Relaxed structures from a DFT study of the 90° Shockley partial in InP (F-43m)

They can include metastable forms and reference structures, such as a clean host or a free molecule. Learned potentials proposed many of the starting structures, and made any amorphous part.

A clean dipole's atoms and cell (144 In and 144 P atoms), relaxed in r2SCAN:
288
Lattice="20.524 -20.4996 -0.0984 22.7673 20.4996 -0.1894 0 0 8.3535" pbc="T T T"
In 30.742 -6.432 -0.187
P 30.803 -3.863 -0.195
P 37.716 -3.939 -0.224
P 36.822 2.924 -0.209
In 39.239 3.83 -0.237
P 24.539 6.435 -0.169
In 26.961 7.297 -0.171
In 34.239 7.254 -0.204
P 27.007 9.864 -0.164
In 22.153 10.678 -0.153
In 29.428 10.754 -0.163
P 29.433 13.334 -0.17
In 24.509 14.105 -0.158
P 24.368 16.66 -0.156
P 21.291 -17.524 -0.06
In 23.685 -16.652 -0.055
P 16.351 -14.115 -0.06
P 23.565 -14.093 -0.094
In 18.767 -13.255 -0.079
In 25.944 -13.19 -0.117
P 25.918 -10.639 -0.149
In 31.813 3.791 -0.08
P 31.814 6.37 -0.145
P 19.759 9.797 -0.132
In 14.976 10.615 -0.085
P 22.104 13.238 -0.145
In 17.316 14.013 -0.12
In 19.548 17.482 -0.139
P 11.475 -10.662 -0.021
In 9.086 -6.21 -0.001
P 9.1 -3.605 0.04
In 4.011 -2.959 0.039
P 7.816 3.076 0.033
P 14.932 13.163 -0.019
In 33.204 -3.094 0.078
In 1.099 0.425 0.077
P 3.521 -0.434 0.181
In 8.312 0.571 0.474
P 33.924 -0.619 0.704
P 35.997 -0.64 1.541
In 10.921 0.563 1.55
P 15.724 -0.459 1.791
P 30.033 -0.486 1.807
P 22.939 -0.423 1.844
In 40.842 0.434 1.843
In 25.372 0.459 1.792
P 29.487 -10.655 1.897
In 31.903 -9.901 1.874
In 24.728 -9.802 1.937
P 31.883 -7.362 1.882
P 17.582 -7.29 1.945
P 24.76 -7.248 1.916
In 19.998 -6.419 1.93
In 27.156 -6.403 1.897
P 20.146 -3.86 1.899
P 12.847 -3.803 1.916
P 27.249 -3.845 1.883
In 36.534 -3.151 1.88
In 15.32 -2.99 1.901
In 22.556 -2.967 1.889
In 29.645 -3.032 1.89
In 18.139 0.405 1.857
P 18.412 2.955 1.91
P 25.653 3.007 1.882
In 35.492 3.716 1.879
In 20.813 3.839 1.903
In 28.107 3.84 1.888
In 13.702 3.856 1.919
P 35.436 6.312 1.871
P 20.927 6.396 1.93
P 28.176 6.408 1.909
In 23.329 7.279 1.92
In 30.608 7.257 1.949
P 23.367 9.838 1.934
P 30.63 9.841 1.923
In 25.777 10.71 1.923
P 25.746 13.27 1.928
In 20.895 14.076 1.95
In 28.162 14.155 1.919
P 20.751 16.633 1.948
In 23.14 17.51 1.94
P 17.705 -17.523 2.031
In 20.112 -16.657 2.031
P 19.977 -14.104 2.008
P 27.12 -14.028 1.971
In 15.1 -13.292 2.026
In 22.377 -13.24 1.992
P 15.103 -10.72 2.007
P 22.338 -10.683 1.96
In 17.526 -9.853 1.98
In 34.264 -6.549 1.999
In 12.747 -6.361 1.97
P 11.318 3.079 1.965
P 13.766 6.407 1.956
In 16.161 7.226 1.952
In 8.986 7.305 1.983
P 16.173 9.776 1.992
In 18.561 10.642 1.96
P 18.51 13.196 1.975
P 22.73 20.052 1.991
In 10.272 -9.743 2.073
P 10.289 -7.153 2.078
P 5.294 -3.789 2.121
P 32.981 2.893 2.058
P 4.325 2.982 2.138
In 6.677 3.927 2.114
P 34.187 -4.011 2.197
In 7.711 -2.839 2.161
In 4.702 0.436 2.279
In 32.337 0.419 2.447
P 7.111 -0.365 2.532
P 12.123 -0.373 3.674
P 39.545 -0.454 3.85
In 28.812 0.436 3.845
In 37.066 0.418 3.787
P 19.337 -0.455 3.939
P 26.425 -0.422 3.937
In 14.546 0.404 3.867
In 21.76 0.437 3.944
P 36.795 2.959 3.947
In 39.236 3.821 3.921
P 25.893 -10.662 4.028
In 21.144 -9.834 4.047
In 28.29 -9.845 3.988
P 21.187 -7.275 4.019
P 28.286 -7.306 3.985
In 30.702 -6.589 3.978
In 16.387 -6.418 4.031
In 23.585 -6.394 4.004
P 30.664 -4.065 3.96
P 16.525 -3.861 3.99
P 37.721 -3.918 3.981
P 23.712 -3.837 3.982
In 18.961 -2.997 3.986
In 26.112 -2.972 3.97
In 11.65 -2.872 4.005
P 14.839 2.955 4
P 22.015 2.989 3.985
P 29.302 2.96 3.998
In 17.233 3.81 4.001
In 24.435 3.864 3.974
P 17.336 6.369 4.038
P 24.543 6.426 4.001
In 19.729 7.238 4.021
In 34.238 7.24 3.967
In 12.586 7.258 4.047
In 26.963 7.294 3.996
P 19.76 9.794 4.042
P 27.007 9.862 4.007
In 22.154 10.676 4.026
In 29.427 10.754 4.006
P 22.108 13.234 4.034
P 29.431 13.334 4.004
In 24.512 14.103 4.02
P 24.373 16.657 4.026
In 19.541 17.511 4.025
P 21.294 -17.526 4.123
In 23.685 -16.655 4.125
P 16.345 -14.122 4.111
P 23.558 -14.1 4.084
In 18.762 -13.259 4.092
In 25.936 -13.208 4.06
P 18.736 -10.701 4.068
In 13.906 -9.824 4.094
P 13.951 -7.257 4.058
In 31.796 3.779 4.144
In 10.174 3.966 4.069
P 31.808 6.36 4.06
P 10.175 6.502 4.068
P 12.573 9.803 4.071
In 14.98 10.59 4.091
In 17.315 14.025 4.071
P 11.474 -10.671 4.152
In 9.085 -6.209 4.176
P 9.098 -3.604 4.217
In 4.016 -2.962 4.219
P 7.814 3.078 4.209
P 14.949 13.132 4.158
In 32.95 -3.123 4.279
In 1.14 0.429 4.267
P 3.548 -0.435 4.366
In 8.306 0.571 4.649
P 32.253 -0.634 4.92
P 30.174 -0.623 5.746
In 10.916 0.563 5.727
P 36.112 -0.51 5.935
In 40.786 0.419 5.944
In 29.607 -3.121 6.035
P 15.73 -0.459 5.963
In 18.148 0.404 6.022
In 25.317 0.471 6.05
P 27.124 -14.024 6.15
P 22.329 -10.691 6.139
P 29.49 -10.647 6.076
In 31.904 -9.884 6.07
In 24.72 -9.813 6.118
P 17.588 -7.277 6.122
P 24.748 -7.261 6.095
P 31.884 -7.341 6.087
In 34.275 -6.537 6.143
In 12.748 -6.363 6.146
In 20.003 -6.413 6.107
In 27.146 -6.433 6.078
P 20.146 -3.856 6.078
P 27.214 -3.88 6.068
P 12.848 -3.804 6.092
In 36.527 -3.056 6.056
In 15.321 -2.991 6.076
In 22.556 -2.968 6.073
P 22.905 -0.422 6.055
P 18.416 2.955 6.084
P 25.627 3.016 6.072
P 11.316 3.078 6.14
In 20.819 3.837 6.078
In 35.584 3.839 6.077
In 13.7 3.854 6.093
In 28.068 3.868 6.061
P 13.766 6.405 6.127
P 20.93 6.395 6.105
P 28.164 6.429 6.09
P 35.487 6.399 6.054
In 16.16 7.225 6.134
In 23.333 7.274 6.093
In 30.594 7.283 6.127
P 23.369 9.834 6.111
P 30.626 9.858 6.098
In 18.563 10.632 6.133
In 25.78 10.704 6.1
P 18.517 13.183 6.148
P 25.747 13.265 6.107
In 20.894 14.083 6.121
In 28.163 14.15 6.097
P 20.743 16.641 6.113
In 23.133 17.515 6.111
P 22.696 20.055 6.132
P 17.677 -17.532 6.202
In 20.092 -16.668 6.205
P 19.964 -14.112 6.184
In 15.144 -13.247 6.203
In 22.367 -13.248 6.17
P 15.12 -10.687 6.183
In 17.54 -9.835 6.155
In 10.274 -9.746 6.247
P 33.165 2.937 6.242
In 8.989 7.312 6.165
P 16.173 9.774 6.178
P 10.29 -7.154 6.253
P 34.212 -3.993 6.273
P 5.296 -3.793 6.301
In 7.711 -2.84 6.34
P 4.331 2.984 6.317
In 6.681 3.93 6.293
In 4.71 0.439 6.468
In 33.831 0.464 6.625
P 7.115 -0.366 6.715
P 12.125 -0.371 7.849
In 14.551 0.404 8.041
In 29.11 0.447 7.99
In 37.346 0.396 7.97
In 26.126 -2.945 8.149
P 19.31 -0.455 8.123
P 39.732 -0.465 8.084
P 26.623 -0.413 8.057
In 21.719 0.44 8.136
P 29.338 2.99 8.124
P 18.737 -10.697 8.246
In 21.144 -9.829 8.226
In 28.317 -9.8 8.167
P 13.951 -7.256 8.237
P 21.19 -7.27 8.196
P 28.338 -7.247 8.166
In 16.386 -6.418 8.21
In 23.589 -6.387 8.182
P 16.522 -3.862 8.168
P 23.728 -3.827 8.159
In 18.956 -3 8.165
In 11.652 -2.871 8.181
P 14.839 2.957 8.176
P 22.009 2.99 8.168
In 17.234 3.805 8.176
In 24.428 3.878 8.163
In 10.175 3.964 8.246
P 17.339 6.363 8.215
P 10.178 6.498 8.244
In 12.592 7.246 8.222
In 19.731 7.239 8.197
P 12.583 9.787 8.243
In 13.908 -9.821 8.275

A clean dipole's atoms and cell (144 In and 144 P atoms), relaxed in r2SCAN:
288
Lattice="20.5246 -20.4995 -0.0987 22.7668 20.4995 -0.1903 0 0 8.3535" pbc="T T T"
P 38.298 2.971 -0.252
P 30.806 2.972 -0.2
In 28.466 7.305 -0.203
In 35.741 7.252 -0.232
P 21.263 9.806 -0.157
P 28.51 9.874 -0.192
In 23.657 10.688 -0.172
In 30.93 10.766 -0.193
P 23.611 13.245 -0.164
In 26.015 14.115 -0.178
P 25.876 16.668 -0.173
In 21.044 17.522 -0.174
P 22.798 -17.514 -0.075
In 17.972 -16.667 -0.088
P 17.848 -14.11 -0.088
P 25.062 -14.088 -0.114
In 20.266 -13.248 -0.106
In 27.44 -13.196 -0.138
In 33.299 3.79 -0.055
P 33.311 6.372 -0.139
In 16.483 10.602 -0.107
In 18.817 14.037 -0.127
P 18.7 16.593 -0.119
P 12.978 -10.66 -0.046
P 8.167 -7.154 -0.005
In 10.588 -6.198 -0.022
P 10.601 -3.592 0.019
In 5.519 -2.95 0.021
P 9.317 3.09 0.011
In 4.664 3.856 0.026
P 16.452 13.143 -0.041
In 34.453 -3.111 0.08
In 2.643 0.44 0.069
P 5.051 -0.424 0.168
In 9.809 0.583 0.45
P 33.756 -0.622 0.721
P 31.677 -0.611 1.547
In 12.419 0.574 1.528
P 37.615 -0.498 1.736
In 42.289 0.431 1.745
In 31.111 -3.109 1.836
P 17.233 -0.448 1.765
In 19.652 0.415 1.823
P 23.833 -10.679 1.941
P 30.993 -10.635 1.877
In 26.224 -9.802 1.92
P 19.092 -7.266 1.924
P 33.388 -7.33 1.888
P 26.251 -7.25 1.896
In 35.779 -6.526 1.944
In 14.251 -6.352 1.948
In 21.506 -6.402 1.908
In 28.65 -6.422 1.879
P 28.718 -3.869 1.869
P 14.352 -3.793 1.894
P 21.649 -3.844 1.879
In 16.825 -2.979 1.878
In 24.059 -2.956 1.874
In 38.03 -3.045 1.857
P 24.408 -0.41 1.856
In 26.82 0.483 1.851
P 19.919 2.966 1.885
P 27.13 3.028 1.873
P 12.819 3.089 1.942
In 22.322 3.849 1.879
In 15.204 3.866 1.895
In 29.571 3.879 1.862
In 37.087 3.85 1.879
P 15.269 6.416 1.929
P 22.433 6.407 1.906
P 29.667 6.44 1.891
In 17.663 7.236 1.935
In 24.836 7.285 1.894
In 32.097 7.294 1.928
P 24.872 9.845 1.912
P 32.129 9.87 1.9
In 20.066 10.643 1.935
In 27.283 10.716 1.901
P 20.02 13.195 1.949
P 27.25 13.277 1.908
In 22.397 14.094 1.922
P 22.246 16.652 1.914
In 24.636 17.526 1.912
P 19.181 -17.521 2.004
In 21.595 -16.656 2.007
P 14.223 -14.089 2.046
P 21.468 -14.101 1.986
In 16.647 -13.236 2.005
In 23.87 -13.237 1.972
P 16.623 -10.675 1.985
In 19.044 -9.824 1.957
In 11.778 -9.734 2.049
P 34.668 2.948 2.043
P 8.103 6.487 2.05
In 10.492 7.323 1.966
P 17.675 9.785 1.979
In 12.883 10.627 1.969
P 11.794 -7.143 2.055
In 6.899 -6.338 2.088
P 35.715 -3.981 2.074
P 6.8 -3.782 2.103
In 9.214 -2.829 2.142
P 1.432 -0.433 2.124
P 5.834 2.996 2.119
In 8.184 3.942 2.095
In 6.213 0.451 2.271
In 35.335 0.476 2.426
P 8.619 -0.355 2.517
P 13.629 -0.36 3.651
In 16.054 0.416 3.842
In 38.849 0.408 3.771
In 30.613 0.458 3.791
P 41.235 -0.453 3.885
P 20.813 -0.444 3.924
P 28.127 -0.402 3.858
In 23.222 0.452 3.937
P 38.325 2.935 3.945
P 30.841 3.001 3.925
In 27.447 -13.179 4.038
P 20.241 -10.685 4.047
P 27.421 -10.627 4.006
In 22.648 -9.818 4.028
In 29.821 -9.789 3.969
P 22.694 -7.258 3.998
P 15.454 -7.244 4.039
P 29.842 -7.235 3.968
In 17.89 -6.407 4.012
In 25.092 -6.375 3.984
In 32.245 -6.42 3.967
P 18.025 -3.851 3.97
P 32.306 -3.852 3.959
P 25.231 -3.815 3.96
In 20.459 -2.988 3.966
In 13.156 -2.859 3.982
In 27.63 -2.934 3.951
P 16.342 2.969 3.978
P 23.513 3.002 3.969
In 18.738 3.817 3.977
In 25.931 3.89 3.964
In 11.678 3.975 4.048
P 18.842 6.375 4.016
P 26.042 6.446 3.985
P 33.317 6.382 4.009
P 11.681 6.51 4.045
In 14.095 7.257 4.023
In 21.234 7.25 3.998
In 28.464 7.309 3.984
In 35.742 7.265 3.951
P 14.086 9.798 4.044
P 21.262 9.808 4.023
P 28.51 9.876 3.991
In 23.656 10.689 4.001
In 30.931 10.765 3.992
P 23.607 13.249 4.01
In 18.819 14.024 4.035
In 26.012 14.117 3.996
P 18.695 16.572 4.03
P 25.87 16.672 3.999
In 21.051 17.493 4.016
P 22.795 -17.513 4.096
In 17.975 -16.658 4.108
P 17.854 -14.104 4.095
P 25.069 -14.082 4.061
In 20.27 -13.244 4.076
P 12.979 -10.65 4.135
In 15.412 -9.809 4.077
In 33.316 3.802 4.075
In 16.479 10.626 4.069
P 16.435 13.174 4.136
P 8.169 -7.155 4.175
In 10.59 -6.199 4.155
P 10.604 -3.594 4.196
In 34.708 -3.082 4.233
In 5.514 -2.947 4.195
In 2.602 0.436 4.233
P 9.319 3.087 4.188
In 4.664 3.859 4.199
P 5.024 -0.423 4.337
In 9.816 0.582 4.629
P 35.427 -0.608 4.859
P 37.5 -0.628 5.696
In 12.424 0.574 5.706
P 17.227 -0.447 5.945
In 26.875 0.47 5.946
P 33.386 -7.351 6.037
P 28.752 -3.834 6.038
In 38.037 -3.14 6.035
In 24.059 -2.956 6.044
In 31.148 -3.02 6.044
P 31.536 -0.474 5.961
P 24.442 -0.412 5.999
In 19.643 0.416 6.012
In 42.345 0.445 5.997
P 27.156 3.019 6.037
In 36.995 3.727 6.033
In 29.61 3.851 6.043
P 36.939 6.324 6.025
In 23.881 -13.229 6.148
P 23.841 -10.671 6.115
P 30.991 -10.643 6.051
In 19.029 -9.841 6.135
In 26.231 -9.791 6.092
P 19.086 -7.279 6.101
P 26.263 -7.237 6.071
In 21.501 -6.408 6.085
In 28.66 -6.391 6.052
In 14.25 -6.35 6.125
P 14.35 -3.791 6.071
P 21.649 -3.848 6.054
In 16.823 -2.979 6.056
P 19.915 2.967 6.065
P 12.821 3.09 6.12
In 15.205 3.868 6.074
In 22.316 3.851 6.057
P 15.269 6.419 6.111
P 22.431 6.408 6.085
P 29.679 6.419 6.063
In 17.664 7.237 6.107
In 10.489 7.317 6.138
In 24.832 7.291 6.075
In 32.111 7.269 6.103
P 17.676 9.787 6.147
P 24.87 9.85 6.089
P 32.133 9.853 6.077
In 12.882 10.61 6.128
In 20.064 10.653 6.115
In 27.28 10.721 6.078
P 20.013 13.207 6.13
P 27.249 13.282 6.083
In 22.398 14.088 6.105
P 22.254 16.644 6.103
In 24.643 17.521 6.095
P 19.208 -17.511 6.186
In 21.616 -16.646 6.186
P 21.48 -14.093 6.163
In 16.604 -13.281 6.182
P 16.606 -10.708 6.162
In 11.776 -9.732 6.228
P 11.792 -7.141 6.233
In 35.768 -6.537 6.154
P 34.484 2.905 6.212
P 8.099 6.483 6.225
In 6.898 -6.334 6.264
P 6.798 -3.778 6.276
In 9.214 -2.827 6.316
P 1.466 -0.436 6.336
P 5.828 2.994 6.293
In 8.18 3.938 6.269
P 35.691 -3.999 6.352
In 6.205 0.447 6.435
In 33.84 0.431 6.601
P 8.614 -0.354 6.687
P 13.626 -0.361 7.83
In 38.57 0.43 7.941
P 41.049 -0.442 8.004
In 16.049 0.415 8.022
In 30.315 0.447 7.999
In 29.794 -9.834 8.143
P 29.789 -7.295 8.139
In 32.205 -6.577 8.133
P 32.168 -4.053 8.115
P 18.029 -3.85 8.145
P 25.216 -3.826 8.137
In 20.464 -2.986 8.141
In 27.615 -2.96 8.124
P 20.84 -0.444 8.094
P 27.928 -0.411 8.092
In 23.263 0.448 8.099
P 23.518 3 8.139
In 25.938 3.875 8.128
P 20.24 -10.689 8.223
P 27.397 -10.651 8.183
In 15.41 -9.812 8.249
In 22.647 -9.823 8.203
P 22.69 -7.264 8.174
P 15.455 -7.246 8.213
In 17.89 -6.406 8.187
In 25.088 -6.383 8.159
In 13.154 -2.86 8.16
P 16.343 2.967 8.155
In 18.736 3.822 8.156
In 11.677 3.978 8.224
P 18.839 6.38 8.193
P 26.046 6.437 8.155
P 11.678 6.514 8.223
In 21.232 7.249 8.175
In 14.089 7.27 8.202
P 14.076 9.814 8.226
